Relaxed crystal structures

TlVO3 (P21/c), relaxed in r2SCAN:
{"group": "P2_1/c", "cell": {"a": 5.247, "b": 11.076, "c": 5.749, "beta": 92.45}, "sites": [["Tl", "4e", 0.9337, 0.4032, 0.2435], ["V", "4e", 0.4661, 0.1656, 0.2346], ["O", "4e", 0.152, 0.1542, 0.222], ["O", "4e", 0.5907, 0.0306, 0.2524], ["O", "4e", 0.5733, 0.245, -0.0176]]}

SbBO3 (P21/c), relaxed in r2SCAN:
{"group": "P2_1/n", "cell": {"a": 6.803, "b": 11.165, "c": 4.543, "beta": 117.3}, "sites": [["Sb", "4e", 0.1915, 0.1275, 0.2536], ["B", "4e", 0.389, 0.3355, 0.0458], ["O", "4e", 0.2117, 0.2841, 0.0602], ["O", "4e", 0.514, 0.4224, 0.2762], ["O", "4e", 0.934, 0.1938, 0.29]]}

BiBO3 (P21/c), relaxed in r2SCAN:
{"group": "P2_1/n", "cell": {"a": 6.629, "b": 11.194, "c": 4.593, "beta": 122.55}, "sites": [["Bi", "4e", 0.1767, 0.1348, 0.3098], ["B", "4e", 0.3269, 0.3394, 0.018], ["O", "4e", 0.1351, 0.3012, 0.0295], ["O", "4e", 0.4907, 0.4213, 0.2542], ["O", "4e", 0.8537, 0.1984, 0.2548]]}

TlVO3 (Pma2), relaxed in r2SCAN:
{"group": "Pma2", "cell": {"a": 5.787, "b": 5.675, "c": 5.145}, "sites": [["Tl", "2c", 0.25, 0.3014, 0.97], ["V", "2c", 0.25, 0.8387, 0.4545], ["O", "2c", 0.25, 0.824, 0.1342], ["O", "2c", 0.25, 0.5697, 0.5657], ["O", "2a", 0, 0, 0.5679]]}

TlVO3 (Pc), relaxed in r2SCAN:
{"group": "Pc", "cell": {"a": 5.67, "b": 5.48, "c": 5.688, "beta": 97.63}, "sites": [["Tl", "2a", 0.97, 0.2706, 0.25], ["V", "2a", 0.469, 0.8131, 0.2616], ["O", "2a", 0.2078, 0.6772, 0.2462], ["O", "2a", 0.6848, 0.6164, 0.3365], ["O", "2a", 0.4969, -0.0488, -0.0195]]}

TlVO3 (C2/c), relaxed in r2SCAN:
{"group": "C2/c", "cell": {"a": 11.305, "b": 11.196, "c": 5.725, "beta": 97.4}, "sites": [["Tl", "4e", 0, 0.1064, 0.25], ["Tl", "4e", 0, 0.6848, 0.25], ["V", "8f", 0.2222, 0.4139, 0.2614], ["O", "8f", 0.1337, 0.1175, 0.7082], ["O", "8f", 0.1436, 0.2919, 0.2049], ["O", "8f", 0.1834, 0.4823, 0.525]]}

SnSiO3 (P2/c), relaxed in PBEsol:
{"group": "P2/c", "cell": {"a": 11.386, "b": 6.954, "c": 12.967, "beta": 120.84}, "sites": [["Sn", "4g", 0.1265, 0.461, 0.176], ["Sn", "4g", 0.2198, 0.1784, 0.8991], ["Sn", "4g", 0.4257, 0.1294, 0.3325], ["Si", "4g", 0.1438, 0.0922, 0.6035], ["Si", "4g", 0.2521, 0.3235, 0.455], ["Si", "4g", 0.4603, 0.3702, 0.8441], ["O", "2a", 0, 0, 0], ["O", "2f", 0.5, 0.7259, 0.25], ["O", "4g", 0.1206, 0.2212, 0.6989], ["O", "4g", 0.1461, 0.4698, 0.3503], ["O", "4g", 0.1885, 0.2543, 0.537], ["O", "4g", 0.2521, 0.0785, 0.1667], ["O", "4g", 0.2828, 0.1357, 0.3969], ["O", "4g", 0.3541, 0.451, 0.2843], ["O", "4g", 0.3937, 0.4453, 0.5408], ["O", "4g", 0.3986, 0.1952, 0.8855]]}

TlVO3 (P-1), relaxed in r2SCAN:
{"group": "P-1", "cell": {"a": 5.875, "b": 7.709, "c": 7.795, "alpha": 92.59, "beta": 93.74, "gamma": 99.46}, "sites": [["Tl", "2i", 0.203, 0.2517, 0.342], ["Tl", "2i", 0.2909, 0.5665, 0.8564], ["V", "2i", 0.2284, 0.7466, 0.3193], ["V", "2i", 0.2558, 0.0828, 0.8337], ["O", "2i", 0.0155, 0.1404, 0.7049], ["O", "2i", 0.1816, 0.8746, 0.8764], ["O", "2i", 0.189, 0.5685, 0.1846], ["O", "2i", 0.2356, 0.6785, 0.5148], ["O", "2i", 0.3131, 0.2069, 0.013], ["O", "2i", 0.4951, 0.8883, 0.2907]]}

TlVO3 (P21/m), relaxed in r2SCAN:
{"group": "P2_1/m", "cell": {"a": 7.118, "b": 3.697, "c": 6.724, "beta": 111.47}, "sites": [["Tl", "2e", 0.7342, 0.25, 0.4236], ["V", "2e", 0.1879, 0.25, 0.0504], ["O", "2e", 0.8924, 0.25, 0.9675], ["O", "2e", 0.3562, 0.25, 0.2999], ["O", "2e", 0.3014, 0.25, 0.8786]]}
